Relaxed structures: I4/mmm Gd2BiO2(101) on Cmc21 MoP2(111)

5 cells of Gd2BiO2(101) on 4 of MoP2(111), with [15-1] along [10-1]; the film is strained by +2.4% and −2.9% in the plane and +0.4% along its normal. The learned potential PET-MAD placed the film on the substrate, for up to three pairs of terminations. DFT then relaxed up to 6 Å on each side of the interface, with the rest of the substrate held and the rest of the film rigid, and the same atoms of each slab alone.

The strained slab of I4/mmm Gd2BiO2(101) alone (20 Bi, 40 Gd and 40 O atoms), relaxed in r2SCAN+rVV10:
100
Lattice="1.714 11.6832 0 -10.7629 5.8416 0 0 0 26.88" pbc="T T F"
Bi -7.733 5.536 6.711
Bi -0.588 6.704 6.711
Bi -9.542 9.04 6.711
Bi -2.396 10.206 6.711
Bi -4.207 13.711 6.711
O -2.662 3.545 6.887
O -4.472 7.049 6.887
O -6.28 10.555 6.887
O 0.863 11.724 6.886
O -8.089 14.06 6.886
Gd -4.394 4.87 7.106
Gd -6.203 8.376 7.106
Gd 0.943 9.545 7.104
Gd -8.011 11.881 7.105
Gd -0.869 13.049 7.105
Gd -1.404 4.175 8.591
Gd -10.357 6.512 8.591
Gd -3.213 7.68 8.591
Gd -5.022 11.185 8.591
Gd -6.832 14.691 8.591
O -1.47 1.928 8.893
O -3.28 5.433 8.894
O -5.089 8.938 8.893
O -6.898 12.443 8.893
O -8.708 15.948 8.893
Bi -7.034 5.885 9.717
Bi 0.111 7.052 9.718
Bi -8.843 9.39 9.717
Bi -1.698 10.556 9.718
Bi -3.508 14.061 9.717
O -0.115 0.404 10.788
O -1.925 3.909 10.788
O -3.734 7.414 10.788
O -5.544 10.919 10.788
O -7.353 14.424 10.788
Gd -1.954 1.675 11.051
Gd -3.764 5.18 11.052
Gd -5.574 8.685 11.051
Gd -7.383 12.19 11.051
Gd -9.193 15.695 11.051
Gd -0.478 4.62 12.319
Gd -9.431 6.956 12.319
Gd -2.288 8.124 12.319
Gd -4.098 11.629 12.319
Gd -5.907 15.134 12.319
O -0.499 2.431 12.629
O -2.308 5.936 12.629
O -4.118 9.441 12.629
O -5.928 12.946 12.629
O -7.738 16.451 12.629
Bi -4.293 2.836 13.562
Bi -6.103 6.341 13.562
Bi 1.041 7.509 13.562
Bi -7.912 9.846 13.562
Bi -0.769 11.014 13.562
O -0.955 4.411 14.499
O -9.908 6.747 14.499
O -2.765 7.916 14.499
O -4.575 11.421 14.499
O -6.385 14.926 14.499
Gd -0.975 2.224 14.809
Gd -2.784 5.729 14.809
Gd -4.594 9.234 14.809
Gd -6.404 12.739 14.809
Gd -8.214 16.244 14.809
Gd -6.608 4.01 15.924
Gd 0.535 5.178 15.924
Gd -8.418 7.515 15.924
Gd -1.275 8.683 15.924
Gd -3.084 12.188 15.924
O -8.423 5.296 16.315
O -1.28 6.465 16.315
O -10.233 8.802 16.315
O -3.09 9.97 16.315
O -4.899 13.475 16.315
Bi -3.221 3.364 17.498
Bi -5.031 6.869 17.498
Bi -6.841 10.374 17.498
Bi 0.303 11.543 17.498
Bi -8.651 13.879 17.498
O 0.046 4.918 18.162
O -8.907 7.255 18.162
O -1.764 8.423 18.162
O -3.574 11.928 18.162
O -5.384 15.433 18.162
Gd 0.082 2.719 18.419
Gd -8.871 5.056 18.419
Gd -1.728 6.224 18.419
Gd -3.538 9.729 18.419
Gd -5.348 13.234 18.419
Gd -5.747 4.444 19.6
Gd -7.556 7.949 19.6
Gd -0.413 9.117 19.6
Gd -9.366 11.454 19.6
Gd -2.223 12.622 19.6
O -7.451 5.78 20.039
O -0.308 6.949 20.039
O -9.261 9.285 20.039
O -2.118 10.454 20.039
O -3.927 13.959 20.039
